Relaxed structures from a DFT study of Ti(CH3CH(CH2)CH3)(CH3)Cl2 adsorbed on Al-terminated γ-TiAl(110)

They can include metastable forms and reference structures, such as a clean host or a free molecule. Learned potentials proposed many of the starting structures, and made any amorphous part.

A slab (Al48C5Cl2H12Ti37), relaxed in rev-vdW-DF2 with the first 48 atoms held:
104
Lattice="12.1905 0 0 -4.0635 11.2331 0 0 0 27.5" pbc="T T F"
Al 0 1.404 6
Al 4.064 1.404 6
Al 8.127 1.404 6
Al 0 4.212 6
Al 4.064 4.212 6
Al 8.127 4.212 6
Al 0 7.021 6
Al 4.064 7.021 6
Al 8.127 7.021 6
Al 0 9.829 6
Al 4.064 9.829 6
Al 8.127 9.829 6
Ti 2.032 0 7.404
Ti 6.095 0 7.404
Ti 10.159 0 7.404
Ti 2.032 2.808 7.404
Ti 6.095 2.808 7.404
Ti 10.159 2.808 7.404
Ti -2.032 5.617 7.404
Ti 2.032 5.617 7.404
Ti 6.095 5.617 7.404
Ti -2.032 8.425 7.404
Ti 2.032 8.425 7.404
Ti 6.095 8.425 7.404
Al 0 1.404 8.808
Al 4.064 1.404 8.808
Al 8.127 1.404 8.808
Al 0 4.212 8.808
Al 4.064 4.212 8.808
Al 8.127 4.212 8.808
Al 0 7.021 8.808
Al 4.064 7.021 8.808
Al 8.127 7.021 8.808
Al 0 9.829 8.808
Al 4.064 9.829 8.808
Al 8.127 9.829 8.808
Ti 2.032 0 10.212
Ti 6.095 0 10.212
Ti 10.159 0 10.212
Ti 2.032 2.808 10.212
Ti 6.095 2.808 10.212
Ti 10.159 2.808 10.212
Ti -2.032 5.617 10.212
Ti 2.032 5.617 10.212
Ti 6.095 5.617 10.212
Ti -2.032 8.425 10.212
Ti 2.032 8.425 10.212
Ti 6.095 8.425 10.212
Al -0.002 1.411 11.639
Al 4.07 1.393 11.64
Al 8.122 1.394 11.643
Al -0.001 4.201 11.637
Al 4.066 4.21 11.62
Al 8.127 4.214 11.62
Al 0.004 7.019 11.62
Al 4.06 7.023 11.618
Al 8.128 7.032 11.636
Al 0.007 9.841 11.639
Al 4.058 9.839 11.647
Al 8.127 9.822 11.637
Ti 6.101 2.794 13.035
Ti -2.026 5.619 13.028
Ti 2.025 5.61 13.025
Ti 6.099 5.62 13.024
Ti 2.03 8.443 13.041
Ti 1.997 0 13.056
Ti 10.191 -0.001 13.058
Ti 2.071 2.789 13.065
Ti 10.115 2.791 13.067
Ti -1.986 8.441 13.06
Ti 6.055 8.442 13.063
Ti 6.096 -0.001 13.154
Al -0.001 4.192 14.347
Al 4.07 4.227 14.328
Al 8.132 4.248 14.325
Al 0.004 6.995 14.335
Al 4.06 6.992 14.313
Al 8.131 7.041 14.342
Al -0.001 1.413 14.386
Al 8.131 9.818 14.379
Al 4.033 1.411 14.497
Al 8.141 1.416 14.527
Al -0.037 9.824 14.495
Al 4.092 9.817 14.547
Ti 2.179 11.225 15.868
H 5.672 8.664 16.438
C 7.734 1.6 16.637
H 3.103 8.646 16.655
C 3.71 9.568 16.672
H 6.096 11.104 16.726
Cl 4.592 1.619 16.772
H 8.822 1.725 16.778
H 7.253 2.581 16.752
Cl 0.504 9.606 16.766
C 5.117 9.215 17.225
H 7.432 0.999 17.521
H 3.234 10.183 17.476
C 5.947 10.442 17.593
H 6.942 10.14 17.956
H 4.441 7.347 18.142
C 4.98 8.265 18.421
H 5.462 11.022 18.395
H 5.97 7.976 18.806
H 4.423 8.747 19.242

A slab (Al48C5Cl2H12Ti37), relaxed in rev-vdW-DF2 with the first 48 atoms held:
104
Lattice="12.1905 0 0 -4.0635 11.2331 0 0 0 27.5" pbc="T T F"
Al 0 1.404 6
Al 4.064 1.404 6
Al 8.127 1.404 6
Al 0 4.212 6
Al 4.064 4.212 6
Al 8.127 4.212 6
Al 0 7.021 6
Al 4.064 7.021 6
Al 8.127 7.021 6
Al 0 9.829 6
Al 4.064 9.829 6
Al 8.127 9.829 6
Ti 2.032 0 7.404
Ti 6.095 0 7.404
Ti 10.159 0 7.404
Ti 2.032 2.808 7.404
Ti 6.095 2.808 7.404
Ti 10.159 2.808 7.404
Ti -2.032 5.617 7.404
Ti 2.032 5.617 7.404
Ti 6.095 5.617 7.404
Ti -2.032 8.425 7.404
Ti 2.032 8.425 7.404
Ti 6.095 8.425 7.404
Al 0 1.404 8.808
Al 4.064 1.404 8.808
Al 8.127 1.404 8.808
Al 0 4.212 8.808
Al 4.064 4.212 8.808
Al 8.127 4.212 8.808
Al 0 7.021 8.808
Al 4.064 7.021 8.808
Al 8.127 7.021 8.808
Al 0 9.829 8.808
Al 4.064 9.829 8.808
Al 8.127 9.829 8.808
Ti 2.032 0 10.212
Ti 6.095 0 10.212
Ti 10.159 0 10.212
Ti 2.032 2.808 10.212
Ti 6.095 2.808 10.212
Ti 10.159 2.808 10.212
Ti -2.032 5.617 10.212
Ti 2.032 5.617 10.212
Ti 6.095 5.617 10.212
Ti -2.032 8.425 10.212
Ti 2.032 8.425 10.212
Ti 6.095 8.425 10.212
Al -0.005 1.409 11.641
Al 4.071 1.392 11.642
Al 8.124 1.395 11.641
Al -0.001 4.2 11.636
Al 4.066 4.209 11.62
Al 8.127 4.216 11.619
Al 0.005 7.021 11.619
Al 4.058 7.023 11.62
Al 8.13 7.032 11.634
Al 0.009 9.844 11.642
Al 4.059 9.836 11.646
Al 8.125 9.822 11.639
Ti 6.104 2.794 13.034
Ti -2.02 5.621 13.023
Ti 2.022 5.61 13.024
Ti 6.096 5.623 13.023
Ti 2.03 8.443 13.042
Ti 1.989 0.001 13.058
Ti 2.066 2.788 13.064
Ti 10.116 2.792 13.065
Ti -1.982 8.446 13.062
Ti 6.05 8.44 13.063
Ti 6.117 11.227 13.062
Ti 2.056 11.23 13.16
Al -0.002 4.192 14.346
Al 4.068 4.228 14.326
Al 8.134 4.253 14.32
Al 0.005 6.997 14.334
Al 4.053 6.994 14.318
Al 8.139 7.039 14.329
Al -0.011 1.411 14.39
Al 8.128 9.818 14.38
Al 4.029 1.41 14.484
Al 8.147 1.423 14.529
Al -0.032 9.832 14.49
Al 4.087 9.799 14.589
Ti 6.232 0.022 15.867
H 6.091 8.202 16.389
C 7.761 1.594 16.64
H 7.386 2.623 16.736
Cl 4.599 1.644 16.763
H 8.847 1.592 16.841
H 3.475 8.664 16.806
Cl 0.54 9.595 16.757
C 3.791 9.722 16.751
H 5.765 10.657 16.884
C 5.964 8.585 17.413
C 5.176 9.897 17.435
H 3.045 10.196 17.437
H 7.332 1.047 17.506
H 6.966 8.72 17.851
H 5.438 7.813 17.999
C 5.033 10.367 18.89
H 8.579 0.101 18.97
H 6.022 10.48 19.359
H 4.464 9.627 19.475

A slab (Al48C5Cl2H12Ti37), relaxed in rev-vdW-DF2 with the first 48 atoms held:
104
Lattice="12.1905 0 0 -4.0635 11.2331 0 0 0 27.5" pbc="T T F"
Al 0 1.404 6
Al 4.064 1.404 6
Al 8.127 1.404 6
Al 0 4.212 6
Al 4.064 4.212 6
Al 8.127 4.212 6
Al 0 7.021 6
Al 4.064 7.021 6
Al 8.127 7.021 6
Al 0 9.829 6
Al 4.064 9.829 6
Al 8.127 9.829 6
Ti 2.032 0 7.404
Ti 6.095 0 7.404
Ti 10.159 0 7.404
Ti 2.032 2.808 7.404
Ti 6.095 2.808 7.404
Ti 10.159 2.808 7.404
Ti -2.032 5.617 7.404
Ti 2.032 5.617 7.404
Ti 6.095 5.617 7.404
Ti -2.032 8.425 7.404
Ti 2.032 8.425 7.404
Ti 6.095 8.425 7.404
Al 0 1.404 8.808
Al 4.064 1.404 8.808
Al 8.127 1.404 8.808
Al 0 4.212 8.808
Al 4.064 4.212 8.808
Al 8.127 4.212 8.808
Al 0 7.021 8.808
Al 4.064 7.021 8.808
Al 8.127 7.021 8.808
Al 0 9.829 8.808
Al 4.064 9.829 8.808
Al 8.127 9.829 8.808
Ti 2.032 0 10.212
Ti 6.095 0 10.212
Ti 10.159 0 10.212
Ti 2.032 2.808 10.212
Ti 6.095 2.808 10.212
Ti 10.159 2.808 10.212
Ti -2.032 5.617 10.212
Ti 2.032 5.617 10.212
Ti 6.095 5.617 10.212
Ti -2.032 8.425 10.212
Ti 2.032 8.425 10.212
Ti 6.095 8.425 10.212
Al 0.003 1.399 11.618
Al 4.062 1.41 11.623
Al 8.125 1.417 11.635
Al 0.004 4.22 11.63
Al 8.127 4.206 11.64
Al 4.056 7.011 11.635
Al 8.132 7.029 11.639
Al 0.005 9.825 11.62
Al 4.059 9.83 11.618
Al 8.129 9.819 11.635
Al 4.055 4.228 11.652
Al 0.005 7.01 11.651
Ti 6.108 0.008 13.021
Ti 10.152 0 13.024
Ti 2.032 2.822 13.034
Ti 2.022 8.407 13.043
Ti -2.033 11.226 13.026
Ti 6.051 2.835 13.075
Ti 10.193 2.82 13.055
Ti 6.139 5.618 13.057
Ti 10.129 5.619 13.054
Ti -1.982 8.407 13.072
Ti 6.063 8.41 13.054
Ti 2.01 5.621 13.166
Al 0.001 1.369 14.323
Al 4.062 1.385 14.326
Al 8.129 1.425 14.345
Al 8.122 9.813 14.338
Al 0.022 9.853 14.322
Al 4.059 9.857 14.325
Al -0.055 4.184 14.45
Al 8.13 4.205 14.389
Al 4.115 7.042 14.439
Al 8.137 7.033 14.389
Al 4.053 4.222 14.564
Al -0.009 7.032 14.648
Ti 2.045 5.599 15.864
H -1.844 8.879 16.493
Cl 0.538 3.893 16.741
C 3.709 4.121 16.677
Cl 3.552 7.288 16.748
H 0.696 9.154 16.698
H 3.423 3.071 16.834
C 0.182 7.032 16.778
H 4.791 4.234 16.875
H -0.757 6.497 17.015
H 0.916 6.476 17.412
C 0.128 8.465 17.365
H 3.245 4.692 17.509
C -1.32 8.954 17.459
H -1.367 10.004 17.788
H -1.875 8.341 18.188
H 1.844 8.243 18.71
C 0.788 8.545 18.747
H 0.742 9.572 19.142
H 0.264 7.885 19.457

A slab (Al48C5Cl2H12Ti37), relaxed in rev-vdW-DF2 with the first 48 atoms held:
104
Lattice="12.1905 0 0 -4.0635 11.2331 0 0 0 27.5" pbc="T T F"
Al 0 1.404 6
Al 4.064 1.404 6
Al 8.127 1.404 6
Al 0 4.212 6
Al 4.064 4.212 6
Al 8.127 4.212 6
Al 0 7.021 6
Al 4.064 7.021 6
Al 8.127 7.021 6
Al 0 9.829 6
Al 4.064 9.829 6
Al 8.127 9.829 6
Ti 2.032 0 7.404
Ti 6.095 0 7.404
Ti 10.159 0 7.404
Ti 2.032 2.808 7.404
Ti 6.095 2.808 7.404
Ti 10.159 2.808 7.404
Ti -2.032 5.617 7.404
Ti 2.032 5.617 7.404
Ti 6.095 5.617 7.404
Ti -2.032 8.425 7.404
Ti 2.032 8.425 7.404
Ti 6.095 8.425 7.404
Al 0 1.404 8.808
Al 4.064 1.404 8.808
Al 8.127 1.404 8.808
Al 0 4.212 8.808
Al 4.064 4.212 8.808
Al 8.127 4.212 8.808
Al 0 7.021 8.808
Al 4.064 7.021 8.808
Al 8.127 7.021 8.808
Al 0 9.829 8.808
Al 4.064 9.829 8.808
Al 8.127 9.829 8.808
Ti 2.032 0 10.212
Ti 6.095 0 10.212
Ti 10.159 0 10.212
Ti 2.032 2.808 10.212
Ti 6.095 2.808 10.212
Ti 10.159 2.808 10.212
Ti -2.032 5.617 10.212
Ti 2.032 5.617 10.212
Ti 6.095 5.617 10.212
Ti -2.032 8.425 10.212
Ti 2.032 8.425 10.212
Ti 6.095 8.425 10.212
Al -0.001 1.392 11.637
Al 4.064 1.399 11.619
Al 8.127 1.408 11.617
Al 0.004 4.215 11.623
Al 4.059 4.213 11.611
Al 8.13 4.223 11.634
Al 0.009 7.031 11.648
Al 4.059 7.028 11.643
Al 8.125 7.015 11.639
Al 0.007 9.811 11.644
Al 4.058 9.822 11.639
Al 8.124 9.835 11.642
Ti 2.021 2.799 13.021
Ti 6.096 2.809 13.017
Ti 10.167 2.814 13.027
Ti 2.049 5.632 13.05
Ti 6.062 5.628 13.047
Ti 6.117 8.425 13.049
Ti 2.032 11.221 13.026
Ti -1.998 5.638 13.071
Ti -2.076 8.422 13.069
Ti -1.991 11.206 13.068
Ti 6.05 11.22 13.066
Ti 2.062 8.417 13.163
Al -0.001 1.384 14.347
Al 4.07 1.417 14.326
Al 8.129 1.445 14.316
Al 0.006 4.189 14.331
Al 4.056 4.178 14.299
Al 8.122 4.229 14.344
Al 8.107 7.01 14.394
Al 8.112 9.836 14.391
Al -0.021 7.014 14.492
Al -0.024 9.825 14.493
Al 4.068 9.859 14.52
Al 4.103 6.981 14.565
Ti 2.19 8.409 15.875
H 5.119 5.178 16.465
C 3.679 10.043 16.634
H 2.647 4.622 16.712
C 4.064 7.062 16.722
H 3.284 11.066 16.71
Cl 0.609 6.766 16.775
Cl 0.534 10.031 16.767
H 4.767 10.066 16.827
H 4.911 7.754 16.866
C 4.501 5.67 17.247
H 3.295 7.401 17.459
H 3.27 9.503 17.515
C 3.322 4.755 17.573
H 3.677 3.76 17.886
H 6.302 6.436 18.224
H 2.72 5.176 18.394
C 5.413 5.834 18.469
H 5.755 4.854 18.836
H 4.877 6.337 19.291
